Relaxed surfaces of Ta7Se2S (Cm)

Miller indices refer to the conventional cell with roughly a = 25.2 Å, b = 3.3 Å, c = 13.8 Å, beta = 109.9°. A slab's termination, or an adsorbate's site, needn't be the most stable one. Unless it was free, the lattice is the bulk crystal's, which may come from another functional.

A (511) slab (15 S, 30 Se and 105 Ta atoms), relaxed in r2SCAN+rVV10 with the first 72 atoms held:
150
Lattice="14.1513 0 0 2.185 14.9362 0 0 0 29.6736" pbc="T T F"
Se 7.569 4.941 11.946
Ta 6.885 7.514 11.922
Ta 13.935 7.493 11.93
S 13.067 9.956 11.934
Ta 14.348 4.527 12.174
Ta 0.607 1.672 12.331
Ta 3.253 13.815 12.457
Se 7.635 1.32 12.589
Ta 3.759 10.975 12.633
Se 4.522 8.432 12.658
Ta 10.899 10.919 12.696
Ta 10.833 13.709 12.694
Ta 11.315 8.098 12.829
Ta 11.822 5.303 12.97
Ta 12.048 2.338 13.157
Se 4.409 4.81 13.247
Ta 5.267 2.273 13.297
Se 15.536 11.839 13.407
Ta 7.895 14.434 13.403
Ta 14.729 14.355 13.39
Ta 8.241 11.647 13.489
Ta 8.73 8.834 13.638
S 9.961 3.647 13.676
Ta 9.139 5.993 13.784
Ta 2.035 5.783 13.937
Se 1.316 8.372 13.89
S 10.399 0.544 14.034
Ta 2.479 2.958 14.083
Ta 2.963 0.189 14.197
Ta 5.633 12.338 14.325
Se 6.782 6.921 14.516
Ta 6.097 9.494 14.491
Ta 13.147 9.473 14.499
S 12.279 11.936 14.503
Ta 13.561 6.508 14.743
Ta 13.971 3.653 14.901
Ta 0.281 0.859 15.027
Se 6.847 3.3 15.158
Se 3.734 10.412 15.228
Ta 2.972 12.956 15.202
Ta 7.86 0.753 15.263
Ta 10.112 12.899 15.265
Ta 10.527 10.079 15.398
Ta 11.034 7.283 15.54
Ta 11.261 4.318 15.726
Se 3.621 6.791 15.816
Ta 4.48 4.254 15.866
Ta 11.756 1.399 15.959
Ta 4.923 1.478 15.973
Se 14.748 13.82 15.977
Ta 7.453 13.627 16.058
S 9.173 5.628 16.245
Ta 7.942 10.814 16.207
Ta 8.351 7.974 16.354
Ta 1.247 7.764 16.507
Se 14.68 10.353 16.46
S 9.611 2.524 16.603
Ta 1.691 4.938 16.652
Ta 2.175 2.169 16.766
Ta 4.845 14.318 16.895
Se 5.994 8.901 17.085
Ta 5.31 11.474 17.06
Ta 12.36 11.453 17.069
S 11.492 13.916 17.073
Ta 12.774 8.488 17.313
Ta 13.183 5.633 17.47
Ta 13.645 2.84 17.596
Se 6.06 5.28 17.727
Ta -0.001 0 17.771
Ta 7.073 2.734 17.832
Se 2.947 12.393 17.797
Ta 9.325 14.88 17.835
Se 11.087 12.171 7.414
Se 5.65 0.613 7.824
Ta 8.972 13.275 8.346
Se 2.543 4.101 8.456
Ta 9.722 10.394 8.573
Ta 3.574 1.727 8.991
Ta 6.268 13.846 9.066
Ta 6.918 11.143 9.214
S 13.648 7.604 9.361
Ta 7.534 8.41 9.374
Ta 14.688 5.29 9.59
Se 5.535 6.839 9.567
Ta 0.936 2.424 9.699
Ta 4.217 11.932 9.933
Ta 3.62 14.622 9.898
Se 10.599 14.421 10.03
Ta 11.598 8.933 10.144
Ta 4.728 9.186 10.144
Ta 11.48 11.811 10.196
Ta 11.975 5.998 10.33
Se 2.311 10.104 10.258
Ta 12.68 3.326 10.44
Se 5.251 2.897 10.629
Ta 6.031 0.368 10.703
Ta 12.862 0.416 10.764
S 10.768 1.837 10.754
Ta 8.741 12.497 10.879
Ta 15.684 12.511 10.864
Ta 9.469 6.914 11.031
Ta 9.102 9.699 11.081
S 13.444 13.449 11.168
Ta 2.858 3.826 11.318
Ta 9.987 4.088 11.291
Se 2.164 6.42 11.292
Ta 3.303 0.997 11.539
Ta 5.991 13.157 11.719
Ta 6.466 10.359 11.799
Ta 9.731 12.045 17.93
Ta 10.203 9.22 18.068
Ta 10.479 6.253 18.3
Ta 3.474 6.114 18.369
Ta 4.175 3.404 18.488
Ta 4.539 0.642 18.569
Se 11.782 0.863 18.607
Ta 11.003 3.364 18.617
Ta 7.118 12.747 18.773
S 8.333 7.535 18.865
Se 2.748 8.578 18.935
Ta 14.525 9.647 18.966
Ta 7.557 9.899 18.997
Ta 14.944 6.85 19.211
Ta 1.436 4.117 19.334
Ta 1.963 1.362 19.365
Se 13.843 12.135 19.441
S 8.928 4.457 19.46
Ta 11.535 13.252 19.523
Se 5.157 10.841 19.687
Ta 4.512 13.451 19.671
Ta 11.939 10.352 19.827
Ta 12.336 7.573 19.95
Ta 6.432 4.236 20.044
S 8.557 0.552 20.128
Ta 12.938 4.879 20.088
Ta 13.536 2.087 20.248
Ta 6.37 1.727 20.351
Se 2.234 14.472 20.442
Ta 8.876 13.87 20.511
Ta 9.526 11.236 20.567
Ta 9.715 8.302 20.738
Ta 3.771 2.747 20.991
Ta 10.435 5.468 21.096
Ta 6.428 14.903 21.258
Ta 6.811 11.998 21.367
Se 11.495 3.113 21.47
S 7.824 9.785 21.63
Ta 1.813 0.891 21.863
Se 4.789 13.225 22.453
S 9.296 6.815 22.596

A (113) slab (15 S, 30 Se and 105 Ta atoms), relaxed in r2SCAN+rVV10 with the first 60 atoms held:
150
Lattice="12.6886 0 0 -3.3151 16.6859 0 0 0 29.012" pbc="T T F"
Ta 5.969 2.394 12.042
Se 5.828 5.048 12.008
Se 4.252 8.083 12.04
Ta 4.06 10.711 11.978
Ta 3.533 13.55 12.029
Ta 3.132 16.281 12.015
Se 3.924 0.71 12.492
Ta 2.22 6.43 12.518
Ta 1.665 9.221 12.525
Ta 1.208 11.99 12.532
Ta 0.591 14.757 12.51
Se 2.424 3.799 12.58
S -1.28 12.981 12.914
Ta 0.439 2.09 13.02
Ta -0.17 4.894 13.029
Ta -0.684 7.671 13.032
Ta -1.163 10.499 13.083
Se -2.606 16.148 13.096
Ta 10.75 0.521 13.506
Ta 10.2 3.354 13.549
Ta 8.139 14.409 13.518
Ta 9.662 6.245 13.641
S 8.062 11.907 13.638
Ta 9.131 9.299 13.867
Ta 5.666 12.83 13.98
Ta 5.105 15.685 14.038
Ta 7.902 1.819 14.076
Se 7.186 7.385 14.146
S 5.362 10.331 14.063
Ta 7.349 4.742 14.192
Ta 3.621 8.62 14.543
Ta 5.53 0.304 14.607
Se 5.389 2.957 14.574
Se 3.813 5.992 14.605
Ta 3.094 11.459 14.594
Ta 2.693 14.19 14.58
Se 1.985 1.708 15.145
Ta 1.78 4.34 15.083
Ta 1.226 7.13 15.09
Ta 0.769 9.899 15.097
Ta 0.152 12.666 15.075
Se 0.17 15.306 15.057
S -1.72 10.891 15.479
Ta 0 0 15.585
Ta 12.08 2.803 15.594
Ta 11.566 5.581 15.597
Ta -1.602 8.408 15.648
Se 9.644 14.057 15.661
Ta 9.761 1.263 16.114
Ta 7.7 12.319 16.083
Ta 6.996 15.116 16.071
Ta 9.223 4.154 16.206
S 7.623 9.816 16.203
Ta 8.692 7.208 16.432
Ta 5.227 10.739 16.545
S 4.923 8.24 16.628
Ta 4.666 13.594 16.603
Ta 4.148 16.414 16.641
Se 6.747 5.295 16.712
Ta 6.91 2.651 16.757
Se 2.624 8.122 7.123
Se 1.035 3.789 7.547
Ta 1.072 6.331 8.059
Ta 0.624 9.292 8.194
S 8.761 16.297 8.369
Ta 11.478 4.813 8.519
Ta 12.124 2.004 8.554
Ta 11.077 7.679 8.638
Se 8.211 11.34 8.697
S 5.944 14.539 8.673
Ta -2.069 10.613 8.862
Se 6.44 7.017 9.006
Ta 9.807 0.285 9.066
Ta 9.342 3.197 9.077
Ta 8.881 6.051 9.064
Ta 8.263 8.856 9.214
Se 4.476 10.296 9.296
Se 4.637 2.678 9.39
Ta 7.05 1.66 9.513
Ta 4.429 12.85 9.541
Ta 3.933 15.682 9.519
Ta 6.585 4.45 9.604
Se 2.844 5.838 9.934
Ta 2.671 8.526 9.853
Ta 1.992 11.263 9.92
Ta 1.785 14.026 9.962
Ta 4.601 0.181 10.057
S -0.491 15.053 10.125
Ta 0.867 4.167 10.415
Se 1.165 1.549 10.477
Ta 0.275 7.019 10.516
Ta -0.708 12.547 10.503
Ta -0.258 9.787 10.647
Ta 8.569 16.446 10.922
Ta 11.199 2.618 10.998
Ta 10.644 5.476 11.1
S 8.509 13.966 11.085
Ta 10.058 8.368 11.153
Ta 9.534 11.411 11.27
Ta 6.114 14.885 11.361
Ta 8.871 1.063 11.543
S 5.816 12.39 11.514
Ta 8.34 3.926 11.562
Ta 7.713 6.837 11.618
Se 7.536 9.477 11.613
Ta 2.629 9.36 17.106
Ta 2.213 12.099 17.115
Se 4.924 0.83 17.205
Se 3.401 3.901 17.198
Ta 3.216 6.535 17.166
Ta 1.759 14.881 17.204
Ta 0.794 5.032 17.635
Ta 0.263 7.828 17.631
Ta 1.375 2.225 17.672
Ta -0.355 10.602 17.685
Se -0.346 13.248 17.653
Se -1.822 16.3 17.809
S 10.374 8.828 18.031
Ta 11.605 0.765 18.09
Ta 11.109 3.541 18.125
Ta 8.779 14.683 18.131
Ta 10.575 6.35 18.284
Ta 7.157 10.266 18.567
Ta 6.458 13.008 18.586
Ta 8.823 2.018 18.656
Se 8.954 12.129 18.712
Ta 6.034 15.833 18.662
Ta 8.265 4.836 18.775
Ta 4.664 8.677 19
Ta 4.204 11.46 19.041
Ta 3.78 14.214 19.135
Ta 6.63 0.39 19.171
Se 6.313 3.078 19.341
Ta 2.555 4.474 19.606
S 4.254 6.243 19.606
Ta 1.833 10.037 19.617
Ta 1.367 12.78 19.565
Ta 2.058 7.372 19.669
S 6.954 8.223 19.687
Ta -0.674 8.562 20.038
Ta 0.443 0.266 20.097
Ta -0.054 5.703 20.14
Se 1.596 15.319 20.136
Se 2.588 1.933 20.19
Ta 0.146 2.942 20.22
Se -0.457 11.092 20.462
Ta 10.554 1.361 20.567
Ta 10.222 4.294 20.646
S 10.541 6.807 20.929
Ta 8.186 2.778 21.1
